Relaxed surfaces of GeZn3Mg12Se16 (I-43m)

Miller indices refer to the conventional cell with roughly a = 11.7 Å. A slab's termination, or an adsorbate's site, needn't be the most stable one. Unless it was free, the lattice is the bulk crystal's, which may come from another functional.

A (110) slab (2 Ge, 24 Mg, 32 Se and 6 Zn atoms), relaxed in r2SCAN with the first 32 atoms held:
64
Lattice="10.2497 0 0 -3.4166 9.6635 0 0 0 29.0478" pbc="T T F"
Zn 6.833 2.416 11.344
Se 9.312 2.404 11.323
Mg 3.417 4.833 11.285
Zn 0 7.248 11.344
Se -0.838 9.581 11.323
Mg 0.001 0.001 11.404
Se 5.995 4.749 11.366
Se 2.479 7.235 11.366
Se 2.511 3.55 13.31
Mg 3.417 1.156 13.408
Se 5.995 1.268 13.376
Mg -0.049 3.607 13.408
Se -0.803 6.075 13.376
Mg 6.881 6.057 13.406
Mg 3.417 8.507 13.406
Se 5.995 8.479 13.519
Zn 0 0 15.529
Se 2.479 0.025 15.529
Se -0.803 2.345 15.529
Mg 6.881 2.38 15.529
Ge 3.417 4.832 15.529
Se 6.135 4.832 15.529
Mg -0.049 7.281 15.529
Se 2.511 7.394 15.529
Se 5.995 8.479 17.539
Mg 3.417 1.156 17.65
Mg -0.049 3.607 17.65
Se 5.995 1.268 17.682
Se 2.511 3.55 17.748
Se -0.803 6.075 17.682
Mg 6.881 6.057 17.652
Mg 3.417 8.507 17.652
Ge 6.715 9.497 6.979
Se 2.419 0.022 7.132
Se -0.785 2.288 7.132
Se 5.979 4.909 7.089
Se 2.636 7.273 7.089
Mg 7.022 2.68 7.632
Mg 0.186 7.513 7.632
Zn 3.687 5.215 7.668
Mg 3.345 1.2 9.2
Mg 0.016 3.554 9.2
Se 2.586 3.657 9.165
Mg 6.812 6.024 9.238
Mg 3.409 8.43 9.238
Se 5.993 8.475 9.299
Se 5.936 1.194 9.358
Se -0.852 5.994 9.358
Se 9.279 2.386 19.716
Se 5.988 4.764 19.701
Se 2.496 7.233 19.701
Se -0.843 9.544 19.716
Mg 6.817 9.64 19.736
Zn 6.787 2.399 19.779
Zn -0.001 7.198 19.779
Mg 3.401 4.81 19.852
Mg 3.63 1.487 21.365
Mg 0.192 3.918 21.365
Mg 7.086 6.326 21.364
Mg 3.602 8.79 21.364
Se 6.071 1.377 21.869
Se -0.726 6.183 21.869
Se 6.017 8.51 21.877
Se 2.589 3.661 21.976

A (321) slab (4 Ge, 48 Mg, 64 Se and 12 Zn atoms), relaxed in r2SCAN with the first 64 atoms held:
128
Lattice="10.2497 0 0 -3.4166 25.5673 0 0 0 29.2905" pbc="T T F"
Se 5.995 11.409 11.787
Se -0.803 24.211 11.803
Mg 6.881 24.204 11.837
Mg 6.881 4.989 11.884
Se 9.447 4.956 11.895
Mg 3.417 11.472 11.885
Se 2.579 17.721 11.879
Mg 0.001 17.826 11.928
Se 2.511 21.804 12.567
Mg -0.049 21.89 12.641
Zn 0 2.739 12.663
Se 2.479 2.763 12.655
Se -0.803 9.184 12.709
Mg 6.881 9.158 12.686
Zn 3.417 15.523 12.663
Se 5.896 15.518 12.687
Mg 3.367 0.488 13.443
Se 5.927 0.595 13.406
Mg 6.834 13.222 13.397
Mg 3.417 19.573 13.444
Se 5.995 19.669 13.376
Mg -0.049 6.842 13.486
Se -0.838 13.169 13.501
Se 2.511 6.821 13.598
Se 2.479 10.939 14.228
Zn 0 10.957 14.244
Mg 6.834 17.387 14.199
Ge 3.417 23.741 14.244
Se 6.135 23.741 14.244
Mg 3.417 4.526 14.289
Se 5.995 4.642 14.283
Se -0.838 17.398 14.315
Se 9.412 2.278 14.95
Mg 6.834 2.341 15.048
Se 5.995 8.589 15.042
Mg 0.048 15.073 15
Se 2.613 15.08 14.966
Mg 6.881 21.425 15.047
Mg 3.417 8.695 15.091
Se -0.803 21.392 15.058
Se 5.927 12.673 15.73
Mg 0.048 0.027 15.849
Zn 6.833 6.392 15.826
Mg 3.367 12.759 15.804
Zn 0 19.175 15.826
Se 2.479 19.199 15.818
Se 2.613 0.053 15.872
Se 9.312 6.387 15.85
Se -0.838 10.537 16.54
Mg 0.001 4.091 16.56
Mg 6.834 10.442 16.607
Mg 3.367 16.924 16.606
Se 5.927 17.031 16.569
Mg -0.049 23.278 16.649
Se 2.579 4.038 16.664
Se 2.511 23.257 16.761
Zn 3.417 1.826 17.408
Se 5.896 1.808 17.391
Mg 0.001 8.256 17.362
Se -0.699 14.61 17.408
Ge 6.833 14.61 17.408
Se 5.995 21.078 17.446
Se 2.579 8.267 17.478
Mg 3.417 20.962 17.452
Se 6.213 25.131 7.048
Se -0.49 22.924 7.78
Se 2.502 16.379 7.96
Mg -2.904 23.138 8.057
Se 2.931 1.343 8.542
Ge 0.367 17.267 8.462
Se 2.579 20.425 8.522
Mg 0.519 1.054 8.714
Se 6.139 14.159 8.662
Mg 0.206 20.89 9.006
Mg 4.848 24.74 9.043
Mg 3.719 14.466 9.132
Se -0.836 11.897 9.385
Se 6.074 18.346 9.365
Zn 0.014 24.689 9.41
Mg 3.544 18.336 9.523
Se 2.513 24.601 9.743
Zn 7.134 12.372 9.897
Se 6.062 3.347 10.132
Se 5.965 22.412 10.135
Mg 3.306 22.173 10.192
Se -0.78 15.971 10.272
Mg 6.785 16.082 10.254
Mg 3.687 2.797 10.417
Se 2.728 9.521 10.354
Mg 0.279 9.964 10.585
Se 9.401 0.907 10.92
Ge 3.419 7.133 11.049
Zn 6.751 19.895 11.041
Mg 6.732 1.145 11.07
Mg -0.022 13.602 11.075
Se -1.008 20.052 11.074
Se 5.867 7.351 11.193
Se 2.537 13.744 11.197
Mg 3.621 6.02 17.777
Mg 0.338 12.264 17.869
Se -0.857 18.823 18.076
Se 6.081 6.005 18.219
Se 6.003 25.008 18.198
Se 2.76 12.386 18.27
Mg 6.818 18.775 18.309
Mg 3.418 25.127 18.339
Zn 3.727 10.213 18.367
Mg 7.123 3.705 18.5
Mg 0.294 16.698 18.645
Se 9.522 3.694 18.988
Se 5.985 10.231 18.999
Se 2.706 16.37 19.016
Se -0.931 22.778 18.998
Zn 6.836 22.808 19.103
Mg 0.294 1.447 19.251
Mg 7.289 8.091 19.284
Se 2.736 1.516 19.733
Se -0.618 8.173 19.749
Se 2.574 20.471 19.822
Zn 3.709 18.34 19.933
Mg -0.043 20.496 19.985
Mg 0.218 24.769 20.053
Se 5.95 18.103 20.574
Se 2.62 24.73 20.711
Mg 3.717 22.491 20.861
Se 6.138 22.488 21.383
Mg 7.107 20.14 21.604
Se -0.82 19.68 22.126

A (211) slab (3 Ge, 36 Mg, 48 Se and 9 Zn atoms), relaxed in r2SCAN with the first 48 atoms held:
96
Lattice="10.2497 0 0 0 16.7377 0 0 0 29.9734" pbc="T T F"
Mg 0.048 0 11.923
Se 2.613 0 11.888
Se 2.479 4.206 11.946
Se 2.479 12.532 11.946
Zn 0 4.184 11.959
Mg 10.2 8.369 11.992
Zn 0 12.553 11.959
Se 2.511 8.369 12.105
Mg 3.367 2.121 13.15
Se 5.927 2.219 13.093
Se 5.927 14.518 13.093
Mg 3.367 14.617 13.15
Mg 3.417 6.246 13.217
Se 5.995 6.359 13.189
Se 5.995 10.379 13.189
Mg 3.417 10.492 13.217
Se 9.412 4.163 14.292
Se 9.412 12.575 14.292
Ge 6.833 0 14.374
Se 9.551 0 14.374
Mg 6.834 4.244 14.376
Zn 6.833 8.369 14.374
Se 9.312 8.369 14.399
Mg 6.834 12.494 14.376
Mg 0.001 6.248 15.53
Mg 0.001 10.49 15.53
Mg 0.048 2.123 15.6
Se 2.613 2.153 15.618
Se 2.579 6.216 15.642
Se 2.579 10.522 15.642
Mg 0.048 14.615 15.6
Se 2.613 14.584 15.618
Se 6.03 8.369 16.72
Mg 3.367 0 16.824
Zn 3.417 4.184 16.79
Se 5.896 4.163 16.778
Mg 3.464 8.369 16.755
Zn 3.417 12.553 16.79
Se 5.896 12.575 16.778
Se 5.927 0 16.937
Se 9.344 6.15 17.925
Se 9.344 10.588 17.925
Se 9.412 2.01 18.021
Mg 6.834 2.123 18.049
Mg 6.784 6.248 17.982
Mg 6.784 10.49 17.982
Mg 6.834 14.615 18.049
Se 9.412 14.728 18.021
Se 9.683 0 7.041
Se 2.983 2.02 8.176
Se 2.983 14.717 8.176
Mg 0.57 1.772 8.406
Mg 0.57 14.966 8.406
Mg 8.278 0 9.041
Se 6.102 4.311 9.376
Se 6.102 12.427 9.376
Zn 3.467 0 9.457
Ge 3.461 8.369 9.717
Se 5.783 8.369 9.697
Se 5.969 0 9.824
Mg 3.75 3.731 9.797
Mg 3.75 13.006 9.797
Se 9.432 2.06 10.585
Se 9.432 14.678 10.585
Mg 6.782 2.315 10.711
Mg 6.782 14.422 10.711
Mg 6.988 6.214 10.799
Se 9.534 6.182 10.767
Mg 6.988 10.524 10.799
Se 9.534 10.555 10.767
Se 2.537 4.102 19.061
Se 2.537 12.636 19.061
Zn 0.061 0 19.206
Se 2.506 0 19.25
Se 2.387 8.369 19.205
Mg 10.222 4.124 19.3
Ge 9.966 8.369 19.311
Mg 10.222 12.614 19.3
Mg 3.578 6.156 20.007
Mg 3.578 10.582 20.007
Se 6.017 6.341 20.43
Se 6.017 10.396 20.43
Se 5.947 2.135 20.466
Se 5.947 14.603 20.466
Mg 3.309 2.101 20.616
Mg 3.309 14.637 20.616
Zn 7.024 4.251 20.969
Zn 7.024 12.487 20.969
Mg 7.079 0 21.151
Se 9.527 0 21.611
Se 9.277 4.356 21.635
Se 9.277 12.382 21.635
Mg 0.307 2.288 22.354
Mg 0.307 14.45 22.354
Se 2.622 2.62 22.885
Se 2.622 14.118 22.885

A (310) slab (3 Ge, 36 Mg, 48 Se and 9 Zn atoms), relaxed in r2SCAN with the first 32 atoms held:
96
Lattice="11.8353 0 0 -5.9177 18.7133 0 0 0 24.7828" pbc="T T F"
Se 4.466 8.384 10.943
Se -1.569 17.721 10.903
Mg -0.001 3.689 11.043
Mg 5.916 3.796 10.99
Zn 0 13.099 11.016
Zn 5.918 13.099 11.016
Se -1.569 8.478 11.13
Se 4.466 17.814 11.09
Se 7.487 1.985 11.895
Se 1.421 11.273 11.906
Se 7.339 11.292 11.944
Mg -3.001 15.866 11.94
Mg 3.001 15.867 11.937
Se 1.451 1.798 11.989
Mg 3.001 6.538 11.992
Mg 8.834 6.535 11.991
Mg 5.919 9.33 12.834
Se -1.421 14.027 12.824
Se 4.496 13.989 12.843
Zn 0 0 12.888
Ge 5.918 0 12.888
Se -1.421 4.725 12.933
Mg 0.001 9.383 12.941
Se 4.496 4.687 12.952
Mg 2.917 2.847 13.835
Mg 8.919 2.846 13.838
Se 1.421 7.421 13.832
Mg -2.917 12.176 13.783
Mg 2.917 12.178 13.784
Se -4.466 16.916 13.787
Se 7.339 7.44 13.87
Se 1.569 16.728 13.88
Se 1.919 12.072 6.999
Se 4.171 16.251 7.134
Se -1.338 15.559 7.166
Se -0.883 6.989 7.361
Se 4.485 7.231 7.353
Mg 0.012 13.483 7.553
Mg 3.548 13.965 7.619
Se -4.382 18.63 8.003
Se 1.465 18.651 8.074
Se 7.417 9.208 8.192
Zn -0.033 1.466 8.316
Zn 5.801 1.481 8.502
Mg 9.549 5.374 8.486
Mg 3.281 5.489 8.515
Mg 4.955 9.646 8.614
Mg -2.8 14.24 8.675
Mg 0.015 16.658 9.018
Mg 5.703 16.788 8.953
Se 10.216 2.889 9.135
Zn 6.198 7.334 9.107
Se 4.767 12.184 9.124
Se 4.196 2.986 9.184
Ge 0.257 7.96 9.196
Se -1.468 12.157 9.247
Mg 2.282 11.931 9.539
Mg 2.786 0.818 10.043
Se 7.529 5.513 10.002
Mg -3.112 10.27 10.014
Se 1.562 14.728 10.004
Mg 8.781 0.782 10.062
Se 1.38 5.656 10.163
Se -4.63 15.014 10.156
Mg 5.989 14.944 14.583
Se 10.384 0.893 14.664
Zn -0.035 5.668 14.744
Se 4.556 10.421 14.681
Se 4.583 1.202 14.856
Zn 5.646 5.584 14.881
Se -1.274 10.469 14.921
Mg -0.192 15.012 14.926
Mg 8.802 5.717 15.261
Se 7.32 3.808 15.596
Se 1.411 3.944 15.703
Se 7.554 13.209 15.699
Mg -2.704 17.977 15.676
Se 1.544 13.01 15.832
Mg 8.87 8.795 15.886
Mg 3.073 17.693 15.894
Zn 0.818 10.69 16.242
Mg 0.345 1.674 16.295
Mg 2.101 6.931 16.285
Mg 6.514 1.53 16.533
Ge 5.814 11.735 16.457
Se -1.333 6.828 16.572
Se -1.89 15.811 16.639
Se 4.813 15.758 16.741
Se 4.521 6.351 16.8
Mg 4.531 8.866 16.812
Mg 3.789 13.48 16.925
Mg -4.432 16.186 17.104
Se 6.915 9.829 17.428
Se -4.278 18.691 17.541
Se 2.02 9.187 17.57
Se 1.85 18.654 17.777
